Relaxed structures: Pt2Al3 with Co on 2 of 8 Pt sites and Pb on 1 of 12 Al sites

The cell and atoms relaxed within their starting symmetry. The learned potential PET-MAD chose the sites of any additives.

The crystal (Al11Co2PbPt6), relaxed in r2SCAN:
20
Lattice="6.662 0.0074 0.0033 -1.3795 6.5205 0.0052 -2.6377 -3.2574 7.2618" pbc="T T T"
Al 2.507 3.289 0.034
Al -0.021 0.092 0.076
Co 0.799 2.022 1.2
Pt 3.265 5.466 1.209
Al 2.636 0.453 1.253
Pb -1.05 3.733 1.272
Co 0.601 -0.461 2.443
Al 5.304 1.1 2.424
Pt 3.25 2.69 2.45
Al 1.281 4.529 2.518
Al 1.296 1.571 3.538
Al -2.625 4.881 3.627
Al 1.379 -1.118 4.761
Pt -0.672 0.544 4.838
Al -2.609 2.114 4.837
Pt 1.954 3.817 4.863
Al 3.933 -0.506 6.009
Pt 1.966 1.118 5.974
Al -0.108 2.796 6.05
Pt -0.662 -2.174 6.061
